Relaxed structures from a DFT study of one He atom on free-standing graphene with a six-atom hole (one ring) whose 6 rim atoms are replaced by O

They can include metastable forms, forms that only their symmetry keeps from distorting, and reference structures, such as a clean host or a free molecule. Many lattices were held, and may come from another functional. Learned potentials proposed many of the starting structures, and made any amorphous part.

A sheet (60 C, 1 He and 6 O atoms), relaxed in r2SCAN+rVV10:
67
Lattice="14.7365 0 0 -7.3683 12.7622 0 0 0 14" pbc="T T F"
C 3.647 0.703 6.282
C 6.128 0.707 6.285
C 8.611 0.707 6.285
C 11.092 0.703 6.281
O 2.447 1.411 6.279
C 4.891 1.402 6.284
C 7.369 1.42 6.285
C 9.848 1.402 6.283
O 12.292 1.411 6.278
O 0.001 2.823 6.279
C 2.433 2.805 6.282
C 4.902 2.829 6.284
C 7.369 2.828 6.285
C 9.837 2.829 6.284
C 12.305 2.805 6.281
C -1.212 3.508 6.282
C 1.214 3.508 6.282
C 3.66 3.532 6.284
C 6.129 3.537 6.285
C 8.61 3.537 6.285
C 11.078 3.532 6.284
C -1.229 4.935 6.284
C 1.231 4.935 6.284
C 3.677 4.952 6.285
C 6.135 4.966 6.285
C 8.603 4.966 6.285
C 11.062 4.952 6.285
C -2.45 5.659 6.285
C 0.001 5.658 6.284
C 2.452 5.659 6.285
C 4.916 5.67 6.285
C 7.369 5.686 6.285
C 9.823 5.67 6.285
C -2.453 7.091 6.285
C 0.001 7.075 6.285
C 2.455 7.091 6.285
C 4.918 7.102 6.285
C 7.369 7.103 6.284
C 9.82 7.102 6.285
C -3.691 7.809 6.285
C -1.233 7.795 6.285
C 1.235 7.795 6.285
C 3.693 7.809 6.285
C 6.139 7.826 6.284
C 8.599 7.826 6.284
C -3.708 9.228 6.284
C -1.24 9.224 6.285
C 1.242 9.224 6.285
C 3.71 9.228 6.283
C 6.156 9.253 6.281
C 8.583 9.253 6.282
C -2.466 9.932 6.284
C 0.001 9.932 6.285
C 2.469 9.932 6.284
O 7.369 9.937 6.278
C -4.935 9.956 6.282
C 4.937 9.956 6.281
O -4.922 11.349 6.279
C 0.001 11.341 6.285
O 4.923 11.35 6.278
C -2.478 11.359 6.284
C 2.48 11.359 6.283
C -3.722 12.058 6.282
C -1.24 12.054 6.285
C 1.242 12.054 6.285
C 3.724 12.058 6.281
He -7.348 12.753 7.722

A sheet (60 C, 1 He and 6 O atoms), relaxed in r2SCAN+rVV10:
67
Lattice="14.7365 0 0 -7.3683 12.7622 0 0 0 14" pbc="T T F"
C 3.646 0.703 6.128
C 6.127 0.707 6.131
C 8.61 0.706 6.131
C 11.092 0.703 6.128
O 2.446 1.411 6.126
C 4.89 1.402 6.13
C 7.369 1.42 6.131
C 9.848 1.402 6.13
O 12.292 1.411 6.126
O 0.001 2.823 6.126
C 2.433 2.804 6.129
C 4.901 2.829 6.13
C 7.369 2.828 6.131
C 9.836 2.829 6.13
C 12.305 2.804 6.129
C -1.213 3.508 6.129
C 1.214 3.508 6.129
C 3.66 3.532 6.13
C 6.128 3.537 6.131
C 8.61 3.537 6.131
C 11.078 3.532 6.13
C -1.229 4.935 6.13
C 1.231 4.935 6.13
C 3.677 4.951 6.131
C 6.135 4.966 6.131
C 8.603 4.966 6.131
C 11.061 4.951 6.131
C -2.45 5.659 6.131
C 0.001 5.658 6.13
C 2.452 5.659 6.131
C 4.915 5.67 6.131
C 7.369 5.686 6.131
C 9.823 5.67 6.131
C -2.453 7.091 6.131
C 0.001 7.075 6.131
C 2.454 7.091 6.131
C 4.918 7.102 6.131
C 7.369 7.102 6.13
C 9.82 7.102 6.131
C -3.692 7.809 6.13
C -1.233 7.795 6.131
C 1.235 7.795 6.131
C 3.693 7.809 6.131
C 6.139 7.826 6.13
C 8.599 7.825 6.13
C -3.708 9.228 6.13
C -1.24 9.224 6.131
C 1.241 9.223 6.131
C 3.709 9.228 6.13
C 6.156 9.252 6.128
C 8.582 9.252 6.128
C -2.467 9.932 6.13
C 0.001 9.932 6.131
C 2.468 9.932 6.13
O 7.369 9.937 6.126
C -4.935 9.956 6.128
C 4.937 9.956 6.129
O -4.922 11.349 6.125
C 0.001 11.34 6.131
O 4.923 11.349 6.126
C -2.478 11.359 6.13
C 2.479 11.358 6.13
C -3.722 12.058 6.128
C -1.241 12.054 6.13
C 1.242 12.054 6.131
C 3.723 12.058 6.128
He -7.33 12.739 7.875

A sheet (60 C, 1 He and 6 O atoms), relaxed in r2SCAN+rVV10:
67
Lattice="14.7365 0 0 -7.3683 12.7622 0 0 0 14" pbc="T T F"
He 14.728 0 6.273
C 3.646 0.703 7.726
C 6.127 0.707 7.726
C 8.61 0.707 7.726
C 11.092 0.703 7.727
O 2.446 1.411 7.726
C 4.89 1.402 7.726
C 7.369 1.421 7.726
C 9.848 1.402 7.726
O 12.291 1.412 7.726
O 0 2.824 7.726
C 2.433 2.805 7.726
C 4.901 2.829 7.726
C 7.369 2.829 7.726
C 9.836 2.829 7.726
C 12.305 2.805 7.726
C -1.213 3.509 7.726
C 1.214 3.508 7.726
C 3.66 3.533 7.726
C 6.128 3.537 7.726
C 8.609 3.537 7.726
C 11.078 3.533 7.726
C -1.229 4.936 7.726
C 1.23 4.935 7.726
C 3.676 4.952 7.726
C 6.134 4.966 7.726
C 8.603 4.966 7.726
C 11.061 4.952 7.726
C -2.45 5.659 7.726
C 0.001 5.659 7.726
C 2.451 5.659 7.726
C 4.915 5.67 7.726
C 7.369 5.686 7.726
C 9.822 5.67 7.726
C -2.453 7.091 7.726
C 0.001 7.075 7.726
C 2.454 7.091 7.726
C 4.918 7.102 7.726
C 7.369 7.103 7.726
C 9.819 7.102 7.726
C -3.692 7.809 7.726
C -1.233 7.795 7.726
C 1.235 7.795 7.726
C 3.693 7.809 7.726
C 6.139 7.826 7.727
C 8.599 7.826 7.727
C -3.708 9.229 7.726
C -1.24 9.224 7.726
C 1.241 9.224 7.726
C 3.709 9.229 7.726
C 6.155 9.253 7.727
C 8.582 9.253 7.727
C -2.467 9.932 7.726
C 0.001 9.933 7.726
C 2.468 9.933 7.726
O 7.369 9.938 7.727
C -4.935 9.956 7.727
C 4.937 9.957 7.727
O -4.922 11.35 7.727
C 0.001 11.341 7.726
O 4.923 11.35 7.727
C -2.478 11.359 7.726
C 2.479 11.359 7.726
C -3.722 12.058 7.727
C -1.241 12.054 7.726
C 1.242 12.054 7.726
C 3.723 12.058 7.727
